Relaxed crystal structures

SnNb2Se4 (R-3m), relaxed in r2SCAN+rVV10:
{"group": "R-3m", "cell": {"a": 3.453, "c": 46.224}, "sites": [["Sn", "3a", 0, 0, 0], ["Nb", "6c", 0, 0, 0.4322], ["Se", "6c", 0, 0, 0.0628], ["Se", "6c", 0, 0, 0.1345]]}

InNb2S4 (R-3m), relaxed in r2SCAN+rVV10:
{"group": "R-3m", "cell": {"a": 3.328, "c": 43.598}, "sites": [["In", "3a", 0, 0, 0], ["Nb", "6c", 0, 0, 0.4317], ["S", "6c", 0, 0, 0.0625], ["S", "6c", 0, 0, 0.1336]]}

SnTa2Se4 (R-3m), relaxed in r2SCAN+rVV10:
{"group": "R-3m", "cell": {"a": 3.437, "c": 46.469}, "sites": [["Sn", "3a", 0, 0, 0], ["Ta", "6c", 0, 0, 0.4319], ["Se", "6c", 0, 0, 0.0628], ["Se", "6c", 0, 0, 0.1341]]}

LiNb2S4 (R-3m), relaxed in r2SCAN+rVV10:
{"group": "R-3m", "cell": {"a": 3.356, "c": 37.572}, "sites": [["Li", "3a", 0, 0, 0], ["Nb", "6c", 0, 0, 0.0859], ["S", "6c", 0, 0, 0.2897], ["S", "6c", 0, 0, 0.2069]]}

LiNb2Se4 (R-3m), relaxed in r2SCAN+rVV10:
{"group": "R-3m", "cell": {"a": 3.494, "c": 39.56}, "sites": [["Li", "3a", 0, 0, 0], ["Nb", "6c", 0, 0, 0.0858], ["Se", "6c", 0, 0, 0.2899], ["Se", "6c", 0, 0, 0.2064]]}

SnNb2S4 (R-3m), relaxed in r2SCAN:
{"group": "R-3m", "cell": {"a": 3.36, "c": 44.448}, "sites": [["Sn", "3a", 0, 0, 0], ["Nb", "6c", 0, 0, 0.4312], ["S", "6c", 0, 0, 0.0628], ["S", "6c", 0, 0, 0.132]]}

BiNb2S4 (R-3m), relaxed in r2SCAN:
{"group": "R-3m", "cell": {"a": 3.391, "c": 44.364}, "sites": [["Bi", "3a", 0, 0, 0], ["Nb", "6c", 0, 0, 0.4317], ["S", "6c", 0, 0, 0.0636], ["S", "6c", 0, 0, 0.1324]]}

HgTa2S4 (R-3m), relaxed in r2SCAN:
{"group": "R-3m", "cell": {"a": 3.326, "c": 47.86}, "sites": [["Hg", "3a", 0, 0, 0], ["Ta", "6c", 0, 0, 0.434], ["S", "6c", 0, 0, 0.0681], ["S", "6c", 0, 0, 0.133]]}

BiNb2Se4 (R-3m), relaxed in r2SCAN:
{"group": "R-3m", "cell": {"a": 3.498, "c": 46.8}, "sites": [["Bi", "3a", 0, 0, 0], ["Nb", "6c", 0, 0, 0.4314], ["Se", "6c", 0, 0, 0.0629], ["Se", "6c", 0, 0, 0.133]]}
